Relaxed point defects in Si2Be2C3 (P42/nmc)

Each is one defect in a periodic cell, named by the atoms that it adds and removes. Nearby atoms may have rearranged, and its site needn't be the most stable one. Unless it was free, the lattice is the bulk crystal's, which may come from another functional.

One Si vacancy (Be40C60Si39), relaxed in r2SCAN:
139
Lattice="-9.1764 -3.0588 0 -3.0588 9.1764 0 3.0588 -12.2352 -13.1853" pbc="T T T"
C -6.125 -9.167 -13.176
C 0.006 -6.127 -13.176
Si -6.128 -10.746 -12.131
Si -3.082 -10.723 -12.105
Si -0.021 -10.717 -12.114
Si 0.002 -7.667 -12.1
Si -6.12 -7.628 -12.1
Si -3.059 -7.647 -12.106
Si -6.097 -4.576 -12.114
Si -3.036 -4.571 -12.104
Si 0.009 -4.549 -12.13
Be -6.116 -13.763 -12.043
C -4.621 -10.725 -10.951
C -1.585 -10.717 -10.97
C -1.533 -7.658 -10.955
C -4.586 -7.637 -10.955
C -7.533 -4.577 -11.013
C -4.533 -4.578 -10.97
C -1.645 -1.541 -11.014
C 1.534 -7.676 -10.947
C -7.653 -7.619 -10.947
C -1.497 -4.569 -10.95
Be 1.8 -9.313 -10.14
Be -7.648 -9.177 -10.062
Be -7.917 -5.982 -10.139
Be -7.878 -3.172 -10.104
Be -1.296 -2.945 -10.105
Be -4.603 -9.168 -10.048
Be -1.517 -9.206 -10.037
Be -4.601 -6.089 -10.038
Be -1.516 -6.126 -10.048
Be -4.588 -3.059 -10.024
Be -6.12 -10.682 -9.758
Be -6.211 -4.585 -9.759
Be 0.001 -4.613 -9.757
Be -2.968 -1.534 -9.76
Be -3.097 -10.748 -9.742
Be 0.05 -7.705 -9.728
Be -6.169 -7.59 -9.727
Be -3.06 -7.647 -9.727
Be -3.023 -4.547 -9.741
C -6.125 -9.16 -8.825
C -3.081 -9.186 -8.819
C -6.065 -6.106 -8.787
C -3.038 -6.109 -8.819
C 0.007 -6.137 -8.824
C -6.093 -3.064 -8.785
C -3.086 -3.053 -8.784
C 0.005 -3.094 -8.807
C -9.183 -3.024 -8.807
C -3.113 -0.013 -8.786
Si -7.647 -9.177 -7.675
Si -4.593 -9.179 -7.673
Si -7.632 -6.108 -7.718
Si -4.57 -6.107 -7.661
Si -1.526 -6.117 -7.674
Si -7.646 -3.068 -7.709
Si -1.532 -3.051 -7.71
Si -4.61 -0.012 -7.661
Si -1.546 -0.011 -7.718
Si -4.59 -3.059 -7.65
C -4.58 -7.65 -6.583
C -7.638 -7.642 -6.599
C -7.649 -4.59 -6.599
C -4.579 -4.591 -6.563
C -1.524 -4.584 -6.594
C -7.654 -1.534 -6.591
C -4.602 -1.527 -6.56
C -1.53 -1.528 -6.599
C -4.596 1.531 -6.582
C -1.537 1.523 -6.597
Si -6.123 -4.592 -5.505
Si -3.049 -4.586 -5.5
Si 0.007 -4.582 -5.513
Si -9.183 -1.537 -5.506
Si -6.131 -1.534 -5.493
Si -3.056 -1.526 -5.505
Si -0.001 -1.529 -5.516
Si -9.176 1.527 -5.504
Si -6.119 1.528 -5.493
Si -3.058 1.528 -5.504
C -6.119 -6.121 -4.365
C -9.179 -3.063 -4.362
C -6.127 -3.064 -4.358
C -3.058 -3.057 -4.363
C -0.001 -3.058 -4.37
C -9.177 -0.002 -4.363
C -6.123 0.001 -4.353
C -3.056 0.002 -4.36
C -6.114 3.06 -4.36
C -3.054 3.063 -4.367
Be -4.592 -3.056 -3.479
Be -1.53 -3.054 -3.474
Be -4.588 -0.002 -3.477
Be -1.528 -0.002 -3.452
Be -10.708 3.058 -3.471
Be -7.647 3.055 -3.473
Be -4.583 3.053 -3.476
Be -1.529 3.061 -3.454
Be -7.652 -3.063 -3.449
Be -7.651 0.003 -3.449
Be -6.119 -4.587 -3.116
Be -9.177 -1.528 -3.118
Be -6.124 -1.531 -3.111
Be -3.055 -1.534 -3.118
Be 0.002 -1.533 -3.121
Be -9.181 1.536 -3.113
Be -6.12 1.53 -3.11
Be -3.052 1.528 -3.116
Be -6.117 4.587 -3.119
Be -3.06 4.589 -3.12
C -7.645 -4.592 -2.236
C -7.65 -1.53 -2.235
C -4.589 -1.535 -2.244
C -1.529 -1.535 -2.239
C -10.713 1.532 -2.237
C -7.649 1.535 -2.237
C -4.586 1.535 -2.242
C -1.528 1.53 -2.237
C -7.645 4.586 -2.236
C -4.591 4.59 -2.237
Si -7.672 -3.043 -1.056
Si -7.683 -0.015 -1.058
Si -4.588 0 -1.1
Si -1.495 0.016 -1.06
Si -1.506 3.043 -1.057
Si -10.707 3.059 -1.088
Si -7.66 3.055 -1.088
Si -4.596 3.061 -1.091
Si -7.639 6.116 -1.092
Si -4.576 6.122 -1.089
C -9.172 -3.06 -0.006
C -9.183 0 -0.007
C -6.111 0.007 -0.032
C -3.066 -0.008 -0.032
C -6.132 3.056 -0.004
C -3.079 3.059 -0.018
C -9.157 6.117 -0.018
C -6.103 6.12 -0.004
